Relaxed structures from a DFT study of interstitial O in a stack of monoclinic ZrO2(010) between TiN(001) electrodes with 5.5 more O per nm²

They can include metastable forms and reference structures, such as a clean host or a free molecule. Learned potentials proposed many of the starting structures, and made any amorphous part.

A periodic cell (N60O125Ti60Zr56), relaxed in HSE06:
301
Lattice="10.6607 0 0 3.6445 10.1684 0 0.5174 -0.2549 30.6042" pbc="T T T"
Ti 5.825 7.671 0.032
N 11.16 2.312 0.15
Ti 9.877 6.652 0.066
N 6.176 9.843 0.11
N 8.918 0.401 0.197
N 4.86 1.303 0.175
N 7.211 3.045 0.186
N 3.047 3.905 0.21
N 5.397 5.626 0.203
N 11.958 6.398 0.164
N 7.851 7.238 0.244
N 3.679 8.111 0.224
N 10.227 8.931 0.237
N 9.548 4.703 0.265
Ti 11.291 2.17 2.137
N 0.373 0.066 2.235
Ti 8.95 0.514 2.207
N 6.872 0.932 2.198
Ti 4.823 1.34 2.175
N 2.735 1.75 2.209
N 9.242 2.607 2.212
Ti 7.214 3.014 2.237
N 5.115 3.461 2.182
N 11.643 4.301 2.169
N 7.498 5.142 2.235
N 3.355 6.038 2.187
N 9.91 6.808 2.23
N 5.75 7.731 2.203
Ti 3.676 8.224 2.175
N 12.287 8.525 2.204
N 8.14 9.393 2.179
Ti 6.078 9.908 2.171
Ti 3.007 3.806 2.252
Ti 9.599 4.644 2.284
Ti 5.392 5.588 2.3
Ti 11.979 6.397 2.263
Ti 7.849 7.247 2.309
Ti 10.217 8.99 2.292
N 8.946 0.488 4.331
Ti 6.898 0.882 4.345
N 4.802 1.337 4.319
Ti 2.729 1.768 4.34
N 11.341 2.167 4.318
Ti 9.28 2.546 4.345
N 7.188 3.035 4.329
Ti 5.095 3.504 4.32
N 3.061 3.867 4.329
Ti 11.682 4.229 4.303
N 9.58 4.714 4.349
Ti 7.477 5.186 4.333
Ti 3.394 5.968 4.291
N 11.962 6.413 4.333
Ti 9.874 6.868 4.337
Ti 5.766 7.679 4.302
N 3.68 8.129 4.349
Ti 12.253 8.594 4.349
Ti 8.169 9.348 4.303
N 6.065 9.819 4.315
Ti 0.324 0.128 4.36
N 5.44 5.591 4.35
N 7.821 7.271 4.369
N 10.209 8.957 4.356
N 0.321 0.066 6.441
Ti 8.93 0.538 6.427
N 2.752 1.738 6.425
Ti 7.231 3.046 6.403
N 5.143 3.468 6.423
Ti 3.034 3.884 6.417
Ti 9.623 4.665 6.408
Ti 5.405 5.633 6.403
Ti 12.001 6.359 6.411
Ti 7.82 7.284 6.432
Ti 10.172 8.955 6.425
N 8.124 9.392 6.447
N 6.87 0.925 6.48
Ti 4.805 1.295 6.471
Ti 11.325 2.216 6.474
N 9.266 2.607 6.466
N 11.66 4.288 6.478
N 7.522 5.134 6.454
N 3.366 6.014 6.453
N 9.909 6.798 6.467
N 5.736 7.716 6.485
Ti 3.681 8.079 6.466
N 12.282 8.532 6.478
Ti 6.077 9.795 6.511
N 4.861 1.506 8.378
N 11.343 2.156 8.439
N 3.12 3.853 8.396
N 5.443 5.592 8.43
N 11.985 6.416 8.435
N 5.862 9.85 8.411
N 8.901 0.556 8.549
N 7.208 3.037 8.484
N 9.594 4.672 8.458
N 7.88 7.225 8.509
N 3.658 8.092 8.541
N 10.213 8.886 8.458
Ti 5.119 3.508 8.609
Ti 6.917 1.038 8.688
Ti 7.458 5.156 8.729
Ti 9.994 6.608 8.709
Ti 12.231 8.476 8.708
Ti 0.258 0.171 8.78
Ti 5.657 7.713 8.833
Ti 2.922 1.523 9.006
Ti 11.81 4.178 9.005
Ti 3.35 5.957 8.981
Ti 9.316 2.724 9.056
Ti 8.387 9.031 9.098
O 3.821 0.247 10.153
O 2.186 5.021 10.367
O 6.799 0.851 10.538
O 5.066 3.479 10.517
O 10.683 3.536 10.475
O 7.526 5.075 10.506
O 10.206 6.242 10.532
O 6.093 8.122 10.514
O 12.017 8.595 10.538
O 10.706 0.436 10.568
O 2.424 2.301 10.568
O 4.284 6.228 10.617
O 8.97 8.547 10.774
O 8.537 2.567 10.86
Zr 8.758 0.306 11.505
Zr 9.18 4.655 11.594
Zr 3.629 4.515 11.744
Zr 6.439 2.576 11.846
Zr 11.673 2.199 12.027
Zr 7.855 9.785 11.971
Zr 10.602 7.62 12.055
Zr 5.229 7.306 12.189
O 4.814 1.36 12.628
O 10.06 1.224 12.819
O 9.115 6.319 12.844
O 7.746 3.777 13.033
O 3.735 6.103 13.015
O 11.99 8.94 13.014
O 7.468 1.212 13.067
O 2.373 3.542 13.065
O 5.128 3.706 13.132
O 10.425 3.698 13.1
O 2.173 0.952 13.183
O 4.1 8.625 13.185
O 6.716 8.646 13.168
O 11.688 6.358 13.307
O 9.363 8.857 13.253
O 6.408 6.218 13.394
Zr 8.981 2.419 14.133
Zr 8.022 7.344 14.236
Zr 13.259 7.481 14.171
Zr 3.799 2.113 14.314
Zr 11.633 4.665 14.634
Zr 6.247 4.609 14.672
Zr 5.242 9.662 14.664
Zr 10.699 9.903 14.697
O 8.931 0.618 15.049
O 5.507 0.994 15.241
O 7.915 5.689 15.406
O 2.551 5.754 15.382
O 3.139 0.614 15.502
O 11.872 8.298 15.649
O 2.154 3.241 15.724
O 7.509 3.167 15.654
O 4.802 3.33 15.692
O 10.174 3.288 15.651
O 6.517 8.299 15.723
O 3.828 8.361 15.729
O 9.203 8.374 15.748
O 0.644 0.663 16.027
O 5.246 5.752 16.048
O 10.587 5.751 16.018
O 7.262 0.298 16.718
Zr 3.571 4.625 16.785
Zr 8.936 4.61 16.812
Zr 7.946 9.659 16.762
Zr 13.152 9.818 16.753
Zr 6.301 2.064 17.081
Zr 11.53 2.324 17.2
Zr 5.262 7.43 17.24
Zr 10.645 7.471 17.214
O 4.531 1.202 17.834
O 9.73 1.317 17.919
O 8.964 6.334 17.929
O 3.617 6.327 17.963
O 7.659 3.703 18.239
O 2.316 3.699 18.277
O 4.958 3.681 18.338
O 10.329 3.726 18.325
O 6.745 8.782 18.25
O 12.084 8.757 18.31
O 4.077 8.818 18.38
O 9.39 8.783 18.394
O 1.834 1.233 18.636
O 6.268 6.327 18.686
O 11.609 6.326 18.669
O 6.997 1.401 18.951
Zr 3.575 2.313 19.329
Zr 8.827 2.342 19.417
Zr 7.989 7.384 19.384
Zr 13.322 7.421 19.383
Zr 6.23 4.566 19.763
Zr 11.582 4.621 19.804
Zr 5.377 9.698 19.812
Zr 10.689 9.72 19.818
O 3.512 0.578 20.48
O 8.819 0.584 20.512
O 2.621 5.684 20.543
O 7.973 5.663 20.509
O 2.146 3.21 20.931
O 4.801 3.19 20.878
O 10.122 3.228 20.878
O 3.938 8.292 20.904
O 6.589 8.304 20.938
O 9.258 8.285 20.903
O 7.463 3.25 21.003
O 11.927 8.313 20.954
O 0.796 0.606 21.272
O 5.299 5.652 21.285
O 10.619 5.677 21.3
O 6.16 0.544 21.385
Zr 3.579 4.589 21.962
Zr 8.899 4.606 21.992
Zr 8.039 9.679 21.983
Zr 13.385 9.69 21.971
Zr 6.182 2.321 22.427
Zr 11.518 2.344 22.402
Zr 5.334 7.376 22.415
Zr 10.66 7.407 22.398
O 4.465 1.226 23.136
O 8.94 6.317 23.147
O 9.803 1.233 23.169
O 3.626 6.294 23.151
O 2.307 3.717 23.487
O 10.317 3.711 23.536
O 4.101 8.76 23.533
O 6.77 8.751 23.487
O 9.435 8.767 23.548
O 12.107 8.792 23.476
O 4.983 3.684 23.569
O 7.66 3.708 23.565
O 1.812 1.238 23.819
O 7.155 1.272 23.9
O 6.271 6.291 23.926
O 11.629 6.322 23.887
Zr 3.511 2.305 24.561
Zr 8.893 2.319 24.608
Zr 7.978 7.348 24.577
Zr 13.316 7.364 24.559
Zr 10.703 9.705 24.942
Zr 11.585 4.622 25.05
Zr 5.328 9.722 24.994
Zr 6.269 4.569 25.083
O 3.346 0.609 25.727
O 7.91 5.715 25.831
O 8.659 0.693 25.868
O 2.603 5.682 25.874
O 10.192 3.274 26.049
O 4.8 3.14 26.099
O 2.163 3.185 26.138
O 3.848 8.291 26.051
O 9.22 8.265 26.082
O 11.898 8.386 26.096
O 6.498 8.349 26.213
O 5.901 0.527 26.332
O 11.269 0.652 26.323
O 7.501 3.249 26.334
O 10.552 5.813 26.425
O 5.189 5.604 26.476
Zr 7.946 9.632 27.137
Zr 3.575 4.45 27.25
Zr 9.045 4.653 27.246
Zr 13.328 9.664 27.198
Zr 6.186 2.124 27.531
Zr 5.12 7.331 27.519
Zr 11.546 2.267 27.607
Zr 10.603 7.619 27.572
O 4.422 1.06 28.389
O 4.2 8.935 28.482
O 10.041 3.33 28.581
O 2.053 3.796 28.638
O 12.253 8.402 28.643
O 2.034 0.894 28.733
O 7.388 1.015 28.721
O 10.184 0.981 28.67
O 5.283 3.47 28.741
O 3.894 5.991 28.673
O 9.139 8.746 28.663
O 7.82 4.847 28.806
O 6.528 7.562 28.839
O 10.204 6.187 28.854
Ti 0.688 -0.035 29.879
Ti 3.436 1.165 30.034
Ti 9.786 2.518 30.266
Ti 7.38 0.807 30.489
Ti 12.328 4.007 30.504
Ti 12.641 8.317 30.533
Ti 8.822 8.941 30.549
Ti 5.513 3.387 30.588
Ti 7.95 4.919 30.558
Ti 3.882 5.895 30.574
